Computed properties of Sc4CSeS2 (Cccm)

Sc4CSeS2 was derived from Sc4CS3 (I4/mmm; itself a constructed crystal) by replacing 33.3% of the S by Se in an ordered pattern, then rearranging the Se and S atoms into a pattern of space group Cccm.

How was it computed?
Structure relaxed by r2SCAN in our DFT code. Also run on that structure: the hybrid HSE06 (our DFT code). Relaxed separately: PBEsol (our DFT code).

Computing times, on virtual CPUs of a shared AMD EPYC server
Method | k-points | One run
r2SCAN (our DFT code) | 6×6×5 | 2.2 min on 1 CPU
r2SCAN (VASP) | 6×6×5 | not given
PBEsol (our DFT code) | 6×6×5 | 98 s on 1 CPU
v2-sregTM (VASP) | 6×6×5 | not given
r2SCAN+D3(BJ)-ATM (our DFT code) | 6×6×5 | 88 s on 1 CPU
HSE06 (our DFT code) | 6×6×5 | 90 s on 8 CPUs
One run is the wall time to compute the 16-atom cell from scratch, at fixed geometry with those k-points, plus any analysis of its bands, orbitals and charges, which differs between methods.

The formation energy's elemental references include diamond-cubic C and the S8 molecule. HSE06 tends to make a metal's bands too wide and its moments too large, so a GGA is often nearer to measurement. The density of states is a broadened average over interpolated bands, and can be 20% or more from the value at the Fermi level itself. The k-mesh alone can make changes of about 3% in the density of states, so its trend here is hardly resolved.

What does the calculation predict?
Method | Formation energy (eV/atom) | Volume per atom (Å³) | Bulk modulus (GPa) | Density of states within 0.4 eV of E_F (states/eV per atom)
r2SCAN | −1.730 | 17.35 | n/a | 0.36
HSE06 | n/a | n/a | n/a | 0.30
PBEsol | −1.572 | 16.73 | 107 | 0.35

It has no band gap in r2SCAN, and the states at the Fermi level are mainly Sc d. It has none in HSE06 either.

What is known of its stability?
At 0 K, PBEsol finds no imaginary vibration at the zone centre. In r2SCAN another ordering, of space group Fmmm, lies 11 meV/atom lower.

Where are the atoms?
data_Sc4CSeS2
_symmetry_space_group_name_H-M 'Cccm'
_symmetry_Int_Tables_number 66
_cell_length_a 7.294
_cell_length_b 10.459
_cell_length_c 7.276
_cell_angle_alpha 90
_cell_angle_beta 90
_cell_angle_gamma 90
loop_
_atom_site_label
_atom_site_fract_x
_atom_site_fract_y
_atom_site_fract_z
C1 0.25 0.25 0
S1 0.25 0.75 0
Se1 0 0 0.25
S2 0 0.5 0.25
Sc1 0 0.2538 0.25
Sc2 0.2595 0.0382 0